Relaxed surfaces of CdSnP2 (I-42d)

Miller indices refer to the conventional cell with roughly a = 5.9 Å, c = 11.5 Å. A slab's termination, or an adsorbate's site, needn't be the most stable one. Unless it was free, the lattice is the bulk crystal's, which may come from another functional.

A (100) slab (8 Cd, 16 P and 8 Sn atoms), relaxed in r2SCAN+rVV10:
32
Lattice="5.9074 0 0 0 11.5542 0 0 0 26.1948" pbc="T T F"
P 0.958 9.203 7.184
P 5.26 7.681 7.275
Sn 0.476 5.71 8.655
Sn 3.033 8.493 8.691
Cd 0.352 11.02 8.841
Cd 2.443 3.625 9.035
P 1.416 1.473 10.051
P 4.577 4.505 10.065
P 4.262 10.187 10.13
P 1.631 7.189 10.326
Cd 5.902 8.728 11.512
Sn 2.886 0.082 11.619
Sn 5.827 2.916 11.564
Cd 3.099 5.748 11.769
P 4.339 1.536 13.025
P 1.435 4.317 13.093
P 1.519 10.094 13.101
P 4.522 7.313 13.17
Cd 5.762 11.525 14.425
Sn 0.067 5.859 14.576
Sn 3.034 8.693 14.631
Cd 2.959 2.951 14.682
P 1.322 1.412 15.869
P 4.599 4.41 16.065
P 1.538 7.25 16.143
P 4.284 10.282 16.13
Cd 0.51 9.402 17.159
Cd 2.601 5.243 17.354
Sn 5.828 2.716 17.503
Sn 2.478 11.488 17.54
P 3.601 1.904 18.92
P 1.996 3.426 19.01

A (103) slab (16 Cd, 32 P and 16 Sn atoms), relaxed in r2SCAN+rVV10:
64
Lattice="5.9074 0 0 0 21.1559 0 0 0 27.2851" pbc="T T F"
P 4.258 0.289 7.717
P 2.479 5.823 7.796
P 1.552 10.299 8.026
Sn 5.165 19.057 8.018
P 1.292 14.65 8.396
Sn 2.888 8.222 8.484
Cd 5.353 2.35 8.625
Cd 2.675 12.553 8.782
P 4.082 4.708 8.88
P 1.503 18.987 9.189
Cd 2.629 16.601 9.27
Cd 0.296 6.08 9.387
Sn 2.801 21.105 9.722
P 4.788 8.16 10.028
Sn 0.17 10.291 10.151
P 1.43 2.04 10.272
P 4.601 12.298 10.43
Sn 0.149 14.37 10.583
Sn 2.96 3.949 11.037
P 4.519 16.371 11.003
Cd 5.903 18.534 11.288
P 1.505 5.87 11.615
P 4.331 20.579 11.708
Cd 3.086 7.864 11.991
P 1.566 9.909 12.224
Cd 5.894 1.371 12.29
Cd 3.119 11.947 12.523
P 1.564 13.997 12.68
P 4.453 3.386 12.977
Sn 3.069 15.976 13.035
P 1.579 18.032 13.264
Sn 5.905 5.374 13.541
Sn 2.952 20.082 13.744
P 4.533 7.425 14.021
P 1.5 0.915 14.308
Sn 0.115 9.481 14.25
P 4.518 11.46 14.605
Cd 0.165 13.51 14.762
Cd 2.94 2.93 14.995
P 4.52 15.548 15.061
Cd 0.132 17.593 15.295
P 1.377 4.877 15.577
P 4.458 19.587 15.67
Cd 2.949 6.922 15.997
Sn 0.006 0.351 16.249
P 1.565 9.086 16.283
Sn 3.103 11.087 16.702
P 1.647 13.159 16.855
P 4.384 2.261 17.014
Sn 3.123 15.166 17.134
P 1.835 17.297 17.257
Sn 5.755 4.352 17.563
Cd 3.25 19.377 17.898
Cd 5.583 8.856 18.015
P 4.457 6.47 18.096
P 1.129 20.748 18.406
Cd 5.629 12.904 18.503
Cd 2.4 1.95 18.66
Sn 5.842 17.235 18.801
P 4.246 10.806 18.889
Sn 2.212 6.399 19.267
P 4.506 15.158 19.259
P 5.433 19.634 19.489
P 1.304 4.012 19.568

A (102) slab (10 Cd, 20 P and 10 Sn atoms), relaxed in r2SCAN+rVV10:
40
Lattice="5.9074 0 0 0 16.5254 0 0 0 22.6964" pbc="T T F"
P 4.364 2.165 6.843
P 4.244 14.429 6.925
P 4.497 6.158 7.027
P 4.365 10.173 7.135
Cd 5.532 -0.001 7.513
Cd 5.588 12.418 7.577
Sn 5.606 4.021 7.711
Sn 5.66 8.182 7.81
Sn 3.112 14.431 9.115
Cd 3.171 1.99 9.171
P 1.616 12.372 9.224
P 1.604 16.468 9.167
Cd 3.089 6.091 9.269
Sn 3.028 10.312 9.273
P 1.568 4.042 9.354
P 1.635 8.199 9.382
Cd 0.058 12.351 11.246
Sn 0.163 16.454 11.232
P 4.587 1.974 11.348
P 4.476 10.236 11.348
P 4.508 14.458 11.272
P 4.508 6.014 11.424
Sn 0.163 4.018 11.464
Cd 0.058 8.122 11.45
P 1.635 12.273 13.314
P 1.568 16.43 13.343
Sn 3.028 10.16 13.423
Cd 3.089 14.382 13.427
Cd 3.171 1.958 13.525
P 1.604 4.005 13.529
P 1.616 8.101 13.473
Sn 3.112 6.042 13.581
Sn 5.66 12.29 14.886
Sn 5.606 16.451 14.985
Cd 5.588 8.054 15.12
Cd 5.532 3.948 15.184
P 4.365 10.299 15.562
P 4.497 14.315 15.669
P 4.244 6.043 15.772
P 4.364 1.782 15.853

A (101) slab (12 Cd, 24 P and 12 Sn atoms), relaxed in r2SCAN+rVV10 with the first 22 atoms held:
48
Lattice="7.129 0 0 -2.234 10.753 0 0 0 30.1594" pbc="T T F"
Cd 4.681 1.114 11.792
Cd 0 6.491 11.792
P 3.528 3.306 12.45
P -1.154 8.682 12.45
Cd 1.117 2.737 13.107
Cd 3.565 8.113 13.107
P -0.07 4.9 13.8
P 2.378 10.276 13.8
Sn 4.681 4.36 14.422
Sn 0 9.736 14.422
P 1.047 1.102 15.08
P 3.495 6.479 15.08
Sn 5.798 0.606 15.737
Sn 1.117 5.982 15.737
P 4.645 2.754 16.359
P -0.037 8.13 16.359
Cd 2.234 2.228 17.052
Cd 4.681 7.605 17.052
P 1.08 4.42 17.71
P 3.528 9.797 17.71
Cd 5.798 3.851 18.367
Cd 1.117 9.228 18.367
P 1.715 6.322 7.484
Cd -0.654 7.091 8.316
P 4.959 9.159 8.321
Cd 3.865 2.193 8.42
P 2 4.323 8.499
Sn -0.431 3.11 9.003
Sn 2.64 8.335 9.028
P 1.328 10.637 9.645
P 5.808 5.275 9.956
Sn -1.119 10.208 10.384
Sn 3.41 4.987 10.591
P 0.027 1.639 11.052
P 2.36 7.134 11.2
P 4.526 6.009 18.947
P 2.31 0.71 19.092
Sn 7.108 0.016 19.663
Sn 2.23 5.424 19.715
P 5.828 2.102 20.247
P 0.791 7.446 20.412
Sn 5.408 6.991 21.046
Sn 3.558 1.386 21.262
Cd 2.234 9.146 21.576
P 2.771 3.994 21.815
P 4.733 9.338 21.763
Cd -0.678 3.797 21.984
P 4.427 5.179 22.761

A (101) slab (12 Cd, 24 P and 12 Sn atoms), relaxed in r2SCAN+rVV10:
48
Lattice="5.9074 0 0 0 12.9767 0 0 0 30.1594" pbc="T T F"
P 5.278 11.857 7.58
P 4.503 7.011 8.279
Cd 5.707 9.31 8.312
Cd 2.084 2.889 8.407
P 1.004 0.167 8.5
Sn 0.156 5.015 8.971
Sn 3.182 11.72 9.215
P 4.346 3.151 9.729
P 1.829 9.645 9.782
Sn 3.134 7.561 10.357
Sn 5.722 1.166 10.583
P 1.472 5.783 11.041
P 4.352 12.236 11.358
Cd 0.125 10.266 11.702
Cd 2.97 3.859 11.793
P 1.407 1.89 12.413
P 4.459 8.322 12.39
Cd 0.042 6.37 13.061
Cd 2.841 12.922 13.281
P 4.454 4.405 13.804
P 1.443 10.871 13.819
Sn 0.003 2.46 14.43
Sn 2.983 8.955 14.353
P 1.558 6.979 15.02
P 4.512 0.502 15.139
Sn 2.956 5.021 15.729
Sn 0.029 11.503 15.807
P 4.397 9.587 16.34
P 1.5 3.076 16.356
Cd 5.795 7.535 16.878
Cd 2.996 1.111 17.098
P 4.36 5.591 17.747
P 1.505 12.135 17.77
Cd 0.016 3.622 18.367
Cd 3.079 10.191 18.458
P 1.399 8.222 18.802
P 4.426 1.697 19.118
Sn 2.769 6.315 19.576
Sn 0.181 12.896 19.802
P 1.392 4.33 20.431
P 4.783 10.812 20.377
Sn 0.228 8.737 20.944
Sn 3.11 2.466 21.188
P 3.957 7.314 21.659
Cd 5.038 4.592 21.753
Cd 2.753 11.148 21.848
P 1.549 0.47 21.88
P 2.324 8.601 22.579

A (001) slab (6 Cd, 12 P and 6 Sn atoms), relaxed in r2SCAN+rVV10:
24
Lattice="5.9074 0 0 0 5.9074 0 0 0 31.7112" pbc="T T F"
P 0.938 3.725 7.141
Cd 0.507 5.672 8.609
Sn 2.651 3.223 8.704
P 4.41 4.527 9.967
P 1.575 1.46 10.127
Cd 5.844 2.979 11.448
Sn 3.028 0.001 11.566
P 1.498 4.44 12.935
P 4.488 1.454 12.996
Cd 2.988 2.974 14.414
Sn 0.071 5.906 14.41
P 1.504 1.477 15.856
P 4.53 4.431 15.856
Sn 0.071 2.955 17.302
Cd 2.988 5.887 17.298
P 4.488 1.5 18.716
P 1.498 4.421 18.776
Sn 3.028 2.952 20.145
Cd 5.844 5.882 20.263
P 1.575 1.494 21.585
P 4.41 4.334 21.745
Sn 2.651 5.638 23.008
Cd 0.507 3.189 23.102
P 0.938 5.136 24.57

A (103) slab (24 Cd, 48 P and 24 Sn atoms), relaxed in r2SCAN+rVV10 with the first 30 atoms held:
96
Lattice="5.9074 0 0 0 21.1559 0 0 0 33.7376" pbc="T T F"
Sn 0 9.465 14.046
Sn 2.954 20.043 14.046
P 1.477 0.88 14.471
P 4.431 11.458 14.471
Cd 2.954 2.939 14.852
Cd 0 13.517 14.852
P 1.437 4.965 15.256
P 4.391 15.543 15.256
Cd 2.954 6.991 15.659
Cd 0 17.569 15.659
P 1.477 9.05 16.04
P 4.431 19.628 16.04
Sn 0 0.465 16.466
Sn 2.954 11.043 16.466
P 4.47 2.491 16.869
P 1.517 13.069 16.869
Sn 0 4.517 17.272
Sn 2.954 15.095 17.272
P 4.431 6.509 17.697
P 1.477 17.087 17.697
Cd 0 8.569 18.079
Cd 2.954 19.147 18.079
P 1.437 0.017 18.482
P 4.391 10.595 18.482
Cd 2.954 2.042 18.885
Cd 0 12.62 18.885
P 1.477 4.102 19.267
P 4.431 14.68 19.267
Sn 2.954 6.094 19.692
Sn 0 16.672 19.692
P 2.412 5.808 7.611
P 4.179 0.153 7.875
P 1.502 10.368 7.89
Sn 2.797 8.233 8.296
Sn 5.116 18.95 8.252
P 1.221 14.734 8.488
Cd 5.353 2.214 8.669
P 3.996 4.644 8.682
Cd 2.582 12.604 8.745
Cd 0.204 6.031 9.174
Cd 2.623 16.601 9.424
P 1.432 18.934 9.454
P 4.738 8.167 9.787
Sn 2.773 21.024 9.923
Sn 0.078 10.321 9.988
P 1.387 1.966 10.352
P 4.524 12.329 10.368
Sn 0.074 14.393 10.668
Sn 2.924 3.932 10.881
P 4.454 16.375 11.203
P 1.458 5.865 11.38
Cd 5.889 18.5 11.59
Cd 2.991 7.901 11.713
P 4.28 20.523 11.95
P 1.48 9.934 12.051
Cd 5.898 1.302 12.423
Cd 2.995 11.981 12.42
P 4.426 3.382 12.815
P 1.45 13.996 12.784
Sn 2.958 15.968 13.211
Sn 5.862 5.383 13.294
P 1.507 18.017 13.615
P 4.482 7.432 13.698
P 1.528 8.128 20.04
P 4.46 18.699 20.123
Sn 2.908 10.177 20.443
Sn 0.004 20.748 20.527
P 1.473 12.178 20.923
P 4.404 1.564 20.954
Cd 0.041 3.579 21.318
Cd 2.944 14.258 21.315
P 4.434 5.626 21.686
P 1.326 16.193 21.788
Cd 0.037 7.658 22.025
Cd 2.935 18.215 22.148
P 4.412 9.695 22.358
P 1.5 20.34 22.535
Sn 5.877 11.627 22.856
Sn 3.027 1.166 23.07
P 1.57 3.23 23.369
P 4.34 13.593 23.386
Sn 3.032 5.239 23.75
Sn 5.727 15.691 23.815
P 1.785 7.393 23.951
P 4.386 17.782 24.284
Cd 5.577 20.115 24.313
Cd 3.158 9.529 24.564
Cd 5.535 2.955 24.992
P 1.042 10.915 25.056
Cd 2.399 13.345 25.069
P 4.174 0.826 25.25
Sn 5.751 7.327 25.441
Sn 2.163 17.766 25.486
P 4.455 5.192 25.848
P 1.226 15.407 25.862
P 5.365 9.751 26.126

A (100) slab (12 Cd, 24 P and 12 Sn atoms), relaxed in r2SCAN+rVV10 with the first 20 atoms held:
48
Lattice="5.9074 0 0 0 11.5542 0 0 0 32.1022" pbc="T T F"
P 4.431 1.444 13.058
P 1.437 4.333 13.097
P 4.431 7.221 13.137
P 1.517 10.11 13.097
Cd 0 0 14.574
Cd 2.954 2.889 14.574
Sn 0 5.777 14.574
Sn 2.954 8.666 14.574
P 1.477 7.221 16.011
P 1.477 1.444 16.091
P 4.47 4.333 16.051
P 4.391 10.11 16.051
Sn 2.954 0 17.528
Sn 0 2.889 17.528
Cd 2.954 5.777 17.528
Cd 0 8.666 17.528
P 4.431 1.444 18.965
P 1.437 4.333 19.005
P 4.431 7.221 19.045
P 1.517 10.11 19.005
P 0.957 9.171 7.187
P 5.263 7.647 7.266
Sn 0.473 5.687 8.667
Sn 3.032 8.454 8.687
Cd 0.379 10.977 8.875
Cd 2.433 3.594 9.002
P 4.592 4.413 10.041
P 1.454 1.44 10.067
P 4.277 10.128 10.132
P 1.614 7.179 10.333
Sn 2.936 0.044 11.619
Sn 5.865 2.876 11.586
Cd 5.877 8.678 11.586
Cd 3.088 5.675 11.682
Cd 5.773 11.452 20.42
Cd 2.984 2.901 20.516
Sn 0.017 5.821 20.483
Sn 2.996 8.653 20.516
P 1.34 1.402 21.769
P 4.584 4.351 21.97
P 1.5 7.217 22.035
P 4.269 10.19 22.062
Cd 0.52 9.371 23.1
Cd 2.575 5.2 23.227
Sn 5.83 2.677 23.415
Sn 2.481 11.464 23.435
P 3.598 1.87 24.836
P 1.997 3.394 24.915
